Relaxed structures from a DFT study of these cases:
- a Ga dangling bond (backed by three N) with added OH near the interface of Al2SiO5 on GaN(0001)
- a Ga dangling bond (backed by three N) near the interface of Al2SiO5 on GaN(0001)

They can include metastable forms and reference structures, such as a clean host or a free molecule. Learned potentials proposed many of the starting structures, and made any amorphous part.

A periodic cell (Al30Ga75H4N75O77Si15), relaxed in r2SCAN:
276
Lattice="11.4785 0 0 -0.4415 11.47 0 0.5053 -0.5656 23.5528" pbc="T T T"
N 3.579 0.924 0.026
N 7.229 8.605 0.049
N 0.988 10.134 0.042
N 0.454 1.667 0.058
N 2.683 3.964 0.075
N 8.06 5.555 0.078
N 10.271 7.848 0.056
N 9.374 10.872 0.076
Ga 8.45 0.725 0.497
Ga 5.377 1.493 0.488
Ga 3.626 7.538 0.521
Ga 10.675 3.011 0.639
Ga 7.557 3.736 0.55
Ga 4.493 4.518 0.574
Ga 1.401 5.296 0.61
Ga 9.867 6.003 0.597
Ga 6.681 6.826 0.622
Ga 0.576 8.329 0.649
Ga 5.838 9.835 0.556
Ga 2.812 10.554 0.586
Ga 2.233 2.194 0.68
Ga 8.93 9.081 0.721
Ga -0.338 11.381 0.713
N 8.463 0.687 2.481
N 5.39 1.444 2.474
N 7.588 3.74 2.518
N 4.5 4.498 2.548
N 3.609 7.562 2.526
N 5.839 9.881 2.526
N 2.285 2.192 2.607
N 10.681 2.981 2.589
N 1.418 5.294 2.57
N 9.817 6.038 2.562
N 6.713 6.81 2.581
N 0.553 8.331 2.585
N 8.94 9.099 2.639
N 2.751 10.617 2.552
N -0.353 11.378 2.633
Ga 6.707 0.186 3.167
Ga 3.637 0.924 3.189
Ga 0.522 1.701 3.242
Ga 8.903 2.467 3.169
Ga 5.822 3.228 3.157
Ga 2.74 3.997 3.186
Ga 11.135 4.768 3.206
Ga 8.037 5.527 3.176
Ga 4.936 6.289 3.167
Ga 1.877 7.06 3.223
Ga 10.266 7.814 3.227
Ga 7.148 8.593 3.2
Ga 4.073 9.338 3.172
Ga 0.997 10.113 3.23
Ga 9.344 10.897 3.221
N 6.715 0.18 5.135
N 8.918 2.461 5.129
N 5.826 3.228 5.12
N 2.737 3.987 5.149
N 8.04 5.525 5.139
N 4.941 6.289 5.131
N 4.069 9.349 5.141
N 3.625 0.93 5.151
N 0.534 1.694 5.192
N 11.139 4.759 5.155
N 1.864 7.061 5.173
N 10.26 7.828 5.178
N 7.151 8.593 5.156
N 0.983 10.12 5.182
N 9.358 10.889 5.17
Ga 11.567 -0.09 5.824
Ga 8.478 0.689 5.793
Ga 5.385 1.453 5.775
Ga 2.307 2.208 5.808
Ga 10.683 2.976 5.779
Ga 7.59 3.734 5.758
Ga 4.504 4.508 5.766
Ga 1.429 5.27 5.788
Ga 9.811 6.033 5.77
Ga 6.701 6.802 5.767
Ga 3.637 7.566 5.793
Ga 0.551 8.339 5.82
Ga 8.916 9.1 5.792
Ga 5.826 9.863 5.789
Ga 2.752 10.618 5.811
N 8.495 0.684 7.749
N 5.375 1.457 7.726
N 10.694 2.974 7.731
N 7.593 3.728 7.714
N 4.499 4.509 7.722
N 1.435 5.274 7.739
N 9.824 6.03 7.716
N 6.699 6.803 7.725
N 3.639 7.56 7.742
N 11.558 -0.096 7.793
N 2.302 2.203 7.783
N 0.559 8.355 7.778
N 8.919 9.096 7.754
N 5.827 9.861 7.75
N 2.746 10.612 7.778
Ga 6.711 0.193 8.342
Ga 11.154 4.754 8.348
Ga 8.04 5.528 8.298
Ga 10.261 7.819 8.344
Ga 3.635 0.916 8.412
Ga 0.519 1.696 8.392
Ga 8.933 2.476 8.368
Ga 5.815 3.244 8.359
Ga 2.751 4.005 8.396
Ga 4.938 6.277 8.401
Ga 1.883 7.056 8.388
Ga 7.152 8.579 8.382
Ga 4.066 9.325 8.422
Ga 9.347 10.867 8.43
Ga 0.986 10.14 8.458
N 8.057 5.538 10.224
N 6.709 0.22 10.264
N 8.95 2.492 10.329
N 5.807 3.258 10.308
N 11.176 4.748 10.3
N 1.882 7.062 10.328
N 10.276 7.804 10.283
N 3.631 0.903 10.39
N 0.499 1.69 10.357
N 2.74 4.009 10.37
N 4.934 6.254 10.36
N 7.154 8.567 10.354
N 4.073 9.295 10.374
N 9.308 10.849 10.438
N 0.974 10.177 10.464
Ga 7.59 3.787 10.849
Ga 9.82 6.007 10.81
Ga 5.399 1.458 10.93
Ga 2.283 2.206 10.886
Ga 6.708 6.763 10.911
Ga 0.56 8.338 10.906
Ga 5.835 9.887 10.917
Ga 8.43 0.721 10.957
Ga 10.701 3.003 10.982
Ga 1.432 5.307 10.977
Ga 8.922 9.016 10.985
Ga 11.496 -0.062 11.066
Ga 4.5 4.502 11.061
Ga 3.633 7.523 11.105
Ga 2.805 10.573 11.117
O 5.983 10.375 12.62
O 2.227 2.096 12.745
O 7.547 3.838 12.697
O 9.794 5.691 12.671
O 6.839 6.399 12.688
H 9.949 7.761 12.674
O 0.608 8.236 12.719
O 8.334 1.127 12.81
O 5.445 1.789 12.791
O 9.299 8.472 12.755
O 11.086 0.391 12.912
O 11.108 3.168 12.882
O 4.185 4.136 12.935
O 1.201 5.451 12.88
O 3.558 7.069 12.87
O 3.213 10.279 12.887
Al 7.088 2.27 13.405
Al 0.617 1.792 13.533
Al 11.126 4.846 13.5
Al 8.196 5.409 13.521
Al 3.854 2.164 13.603
Al 9.485 0.254 13.869
Al 2.296 6.486 13.87
O 8.169 10.16 13.972
Si 6.485 10.09 14.093
Si 0.595 8.692 14.239
Al 6.371 7.014 14.313
Si 2.806 10.702 14.378
Si 4.362 4.654 14.488
O 1.237 10.154 14.47
O 3.418 0.8 14.583
O 5.996 8.643 14.594
O 8.115 6.935 14.673
Al 8.905 8.553 14.677
O 8.898 4.411 14.807
O 5.615 5.536 14.862
O 1.463 7.538 15.039
O 10.677 8.289 14.977
O 6.477 -0.272 15.147
O 7.098 2.429 15.072
O 4.135 3.143 15.14
O 3.032 5.397 15.137
O 0.821 1.745 15.203
O 11.23 5.324 15.246
O 9.737 0.842 15.433
O 3.524 10.232 15.839
Si 9.819 4.796 16.017
Al 11.498 6.948 16.314
O 8.602 9.248 16.26
Al 5.627 -0.382 16.638
Al 1.087 0.864 16.606
Si 6.693 2.443 16.577
Al 3.668 2.411 16.802
O 5.334 1.519 16.858
O 10.148 3.44 16.896
O 9.664 6.154 16.917
O 0.751 10.611 16.924
Al 9.516 1.374 17.008
O 1.783 3.518 17.041
Al 2.755 5.071 16.996
O 6.636 3.899 17.22
O 2.724 0.988 17.306
O 1.407 6.221 17.332
Al 2.672 10.639 17.399
O 7.801 1.617 17.518
O 11.214 8.147 17.587
O 4.039 3.92 17.735
O 3.84 6.631 17.716
O 6.665 6.774 17.713
Si 8.166 9.695 17.696
O 6.549 10.141 17.703
Al 0.242 3.291 17.768
O 11.311 1.43 17.899
O 9.408 -0.289 18.14
Si 0.406 9.476 18.058
Al 8.407 6.737 18.168
O 2.046 9.109 18.249
O 4.239 10.81 18.199
Al 2.311 7.338 18.412
Si 5.285 6.911 18.522
Al 5.59 4.109 18.59
O 8.452 8.456 18.708
Al 10.72 0.181 19.25
O 8.807 5.318 19.241
Al 5.484 10.069 19.191
O 11.322 4.108 19.262
O 4.99 8.322 19.284
O 11.262 10.268 19.283
Al 7.535 1.731 19.376
O 9.156 2.55 19.446
O 6.193 2.819 19.627
O 5.371 5.598 19.554
Si 9.726 4.104 19.678
O 7.131 0.065 19.936
O 2.046 6.956 20.03
O 10.656 0.915 20.912
O 5.351 10.042 21.066
O 1.758 -0.36 21.326
O 7.642 1.962 21.338
O 1.402 2.563 21.291
O 10.056 3.834 21.314
O 2.316 4.726 21.288
O 9.378 7.306 21.287
O 6.348 7.495 21.349
O 8.04 9.843 21.339
O 4.596 2.61 21.405
O 2.919 9.04 21.357
Si 6.225 2.932 21.508
Al 0.435 4.233 21.509
O 6.686 4.475 21.492
Al 5.657 5.875 21.497
O 0.268 6.028 21.462
Si 2.407 6.356 21.474
O 4.04 6.686 21.49
Al 4.604 8.445 21.498
O 0.225 8.654 21.452
Si 6.762 10.802 21.467
Al 9.411 2.148 21.55
Al 7.922 8.131 21.705
Al 0.815 0.991 21.754
Al 3.033 3.205 21.78
Si 10.863 7.321 21.848
Si 1.516 9.595 21.817
H 4.031 0.357 22.558
H 8.528 4.996 22.611
H 9.883 10.228 22.61
N 7.176 -0.342 23.246
N 9.45 1.935 23.439
N 6.301 2.693 23.415
N 2.304 6.522 23.358
N 11.679 4.169 23.487
N 5.462 5.716 23.523
N 4.624 8.742 23.482

A periodic cell (Al30Ga75H4N75O77Si15), relaxed in HSE06:
276
Lattice="11.4785 0 0 -0.4415 11.47 0 0.5053 -0.5656 23.5528" pbc="T T T"
N 3.576 0.921 0.039
N 0.452 1.664 0.071
N 2.68 3.961 0.088
N 8.055 5.549 0.092
N 10.271 7.843 0.072
N 7.227 8.597 0.066
N 0.987 10.131 0.058
N 9.37 10.866 0.088
Ga 8.448 0.72 0.502
Ga 5.374 1.487 0.496
Ga 3.623 7.535 0.527
Ga 10.671 3.008 0.642
Ga 7.554 3.729 0.555
Ga 4.49 4.513 0.583
Ga 1.399 5.294 0.616
Ga 9.862 5.999 0.608
Ga 6.677 6.818 0.634
Ga 5.838 9.83 0.564
Ga 2.81 10.552 0.598
Ga 2.23 2.19 0.69
Ga 0.576 8.325 0.659
Ga 8.928 9.076 0.731
Ga -0.342 11.377 0.722
N 8.46 0.682 2.486
N 5.388 1.439 2.481
N 7.585 3.734 2.523
N 3.606 7.558 2.531
N 5.837 9.877 2.533
N 2.282 2.187 2.615
N 10.677 2.976 2.592
N 4.498 4.493 2.555
N 1.415 5.29 2.575
N 9.814 6.034 2.571
N 6.709 6.804 2.59
N 0.551 8.328 2.594
N 8.936 9.095 2.647
N 2.749 10.613 2.562
N -0.356 11.374 2.64
Ga 6.705 0.181 3.173
Ga 3.635 0.921 3.195
Ga 0.518 1.698 3.246
Ga 8.899 2.462 3.172
Ga 5.819 3.222 3.162
Ga 2.737 3.993 3.189
Ga 11.133 4.763 3.208
Ga 8.034 5.52 3.181
Ga 4.931 6.284 3.172
Ga 1.875 7.056 3.226
Ga 10.264 7.81 3.231
Ga 7.144 8.588 3.204
Ga 4.071 9.333 3.177
Ga 0.995 10.11 3.235
Ga 9.34 10.893 3.226
N 6.712 0.175 5.139
N 8.914 2.455 5.13
N 5.822 3.223 5.123
N 8.036 5.519 5.142
N 4.936 6.284 5.135
N 4.065 9.344 5.145
N 3.624 0.927 5.156
N 0.532 1.69 5.194
N 2.735 3.983 5.15
N 11.136 4.753 5.156
N 1.861 7.057 5.174
N 10.257 7.824 5.181
N 7.147 8.589 5.159
N 0.981 10.117 5.185
N 9.355 10.886 5.172
Ga 11.564 -0.094 5.824
Ga 8.475 0.684 5.796
Ga 5.383 1.449 5.779
Ga 2.304 2.205 5.809
Ga 10.679 2.97 5.777
Ga 7.586 3.728 5.757
Ga 4.5 4.503 5.769
Ga 1.426 5.266 5.785
Ga 9.808 6.028 5.767
Ga 6.697 6.797 5.764
Ga 3.633 7.561 5.795
Ga 0.549 8.335 5.818
Ga 8.912 9.097 5.79
Ga 5.822 9.859 5.792
Ga 2.75 10.614 5.814
N 5.374 1.453 7.729
N 10.689 2.966 7.726
N 7.588 3.721 7.711
N 4.494 4.503 7.725
N 1.433 5.269 7.731
N 9.821 6.027 7.712
N 6.693 6.799 7.72
N 3.632 7.556 7.744
N 8.914 9.095 7.749
N 11.555 -0.1 7.791
N 8.491 0.679 7.751
N 2.301 2.2 7.784
N 0.558 8.352 7.772
N 5.821 9.858 7.752
N 2.745 10.61 7.779
Ga 6.708 0.188 8.344
Ga 11.154 4.745 8.334
Ga 8.033 5.522 8.286
Ga 10.259 7.82 8.329
Ga 3.634 0.915 8.412
Ga 0.517 1.692 8.387
Ga 8.93 2.471 8.367
Ga 5.812 3.24 8.36
Ga 2.743 4.004 8.398
Ga 4.934 6.273 8.396
Ga 1.875 7.048 8.386
Ga 7.148 8.574 8.375
Ga 4.061 9.319 8.424
Ga 9.344 10.863 8.427
Ga 0.985 10.137 8.452
N 8.051 5.53 10.208
N 6.707 0.215 10.267
N 0.501 1.687 10.349
N 8.947 2.487 10.327
N 5.806 3.257 10.311
N 11.172 4.736 10.277
N 1.867 7.049 10.322
N 10.275 7.807 10.264
N 7.15 8.562 10.342
N 3.636 0.904 10.389
N 2.727 4.011 10.372
N 4.93 6.25 10.354
N 4.068 9.286 10.378
N 9.308 10.844 10.437
N 0.974 10.176 10.452
Ga 7.59 3.783 10.847
Ga 9.824 6.004 10.759
Ga 5.403 1.458 10.935
Ga 2.283 2.204 10.882
Ga 6.707 6.758 10.894
Ga 0.554 8.336 10.897
Ga 5.833 9.879 10.914
Ga 8.43 0.717 10.954
Ga 10.703 3.001 10.976
Ga 1.407 5.3 10.999
Ga 8.919 9.008 10.974
Ga 11.499 -0.061 11.053
Ga 4.489 4.5 11.051
Ga 3.616 7.507 11.095
Ga 2.802 10.573 11.108
O 9.799 5.741 12.611
O 6.02 10.35 12.618
O 2.239 2.091 12.74
O 7.571 3.837 12.703
O 6.854 6.391 12.671
H 9.812 7.638 12.652
O 0.661 8.277 12.704
O 9.274 8.435 12.738
O 8.346 1.122 12.81
O 5.47 1.8 12.8
O 3.521 7.018 12.849
O 11.103 0.396 12.9
O 11.111 3.166 12.864
O 4.18 4.128 12.93
O 1.128 5.441 12.893
O 3.229 10.326 12.882
Al 7.114 2.27 13.419
Al 0.627 1.803 13.525
Al 8.231 5.413 13.478
Al 3.867 2.182 13.592
Al 11.024 4.829 13.552
Al 9.513 0.252 13.855
Al 2.252 6.46 13.854
O 8.212 10.155 13.966
Si 6.533 10.079 14.085
Si 0.62 8.721 14.218
Al 6.398 6.997 14.296
Si 2.829 10.732 14.376
Si 4.353 4.667 14.475
O 1.269 10.175 14.48
O 3.445 0.827 14.594
O 6.059 8.629 14.584
O 9.183 4.427 14.654
O 8.14 6.888 14.656
Al 8.925 8.531 14.662
O 5.607 5.545 14.845
O 10.702 8.323 14.947
O 1.489 7.568 15.024
O 6.529 -0.287 15.145
O 7.197 2.472 15.088
O 4.17 3.154 15.13
O 3.018 5.385 15.129
O 0.833 1.75 15.194
O 11.311 5.402 15.288
O 9.759 0.821 15.424
O 3.562 10.256 15.827
Si 9.898 4.841 16.017
O 8.59 9.206 16.247
Al 0.113 6.992 16.285
Al 1.136 0.92 16.616
Si 6.76 2.438 16.586
Al 5.223 11.068 16.625
O 5.402 1.506 16.831
Al 3.762 2.391 16.771
O 10.168 3.505 16.909
O 9.617 6.167 16.901
O 0.808 10.66 16.943
Al 9.528 1.241 17.018
Al 2.747 5.052 16.997
O 1.75 3.536 17.074
O 6.664 3.88 17.245
O 2.779 1.018 17.301
O 1.444 6.252 17.34
Al 2.706 10.659 17.387
O 7.847 1.604 17.542
O 11.247 8.186 17.537
O 4.055 3.901 17.713
O 3.862 6.614 17.728
O 6.67 6.749 17.733
Si 8.179 9.648 17.689
O 6.575 10.123 17.71
Al 11.697 3.305 17.794
O 11.299 1.426 17.898
Si 0.451 9.494 18.041
O 9.443 -0.338 18.13
Al 8.408 6.709 18.17
O 2.082 9.115 18.231
O 4.275 10.811 18.186
Al 2.354 7.344 18.425
Si 5.295 6.894 18.538
Al 5.592 4.097 18.596
O 8.469 8.425 18.704
Al 5.501 10.053 19.191
Al 10.745 0.163 19.258
O 11.325 4.094 19.309
O 8.823 5.316 19.259
O 5.001 8.312 19.282
O 11.3 10.264 19.274
Al 7.536 1.729 19.404
O 9.151 2.55 19.499
O 6.185 2.805 19.638
O 5.368 5.581 19.566
Si 9.729 4.103 19.707
O 7.152 0.053 19.949
O 2.055 6.965 20.039
O 10.663 0.907 20.912
O 5.356 10.031 21.063
O 1.753 -0.363 21.348
O 1.404 2.562 21.311
O 10.053 3.84 21.341
O 2.313 4.725 21.299
O 9.384 7.303 21.313
O 7.628 1.954 21.355
O 4.59 2.611 21.419
O 6.342 7.486 21.367
O 2.919 9.043 21.378
O 8.036 9.824 21.355
Al 9.406 2.148 21.546
Si 6.216 2.926 21.525
Al 0.436 4.232 21.52
O 6.672 4.467 21.506
Al 5.646 5.869 21.515
O 0.293 6.038 21.482
Si 2.393 6.356 21.485
O 4.032 6.684 21.504
Al 4.601 8.442 21.52
O 0.226 8.655 21.474
Si 6.764 10.787 21.475
Al 7.919 8.116 21.726
Al 0.815 0.991 21.768
Al 3.03 3.207 21.796
Si 1.516 9.594 21.837
Si 10.869 7.321 21.868
H 4.026 0.354 22.573
H 8.525 4.989 22.626
H 9.879 10.219 22.624
N 7.174 -0.35 23.251
N 9.446 1.927 23.44
N 6.297 2.686 23.427
N 2.303 6.52 23.37
N 11.676 4.168 23.5
N 5.458 5.711 23.537
N 4.622 8.74 23.496
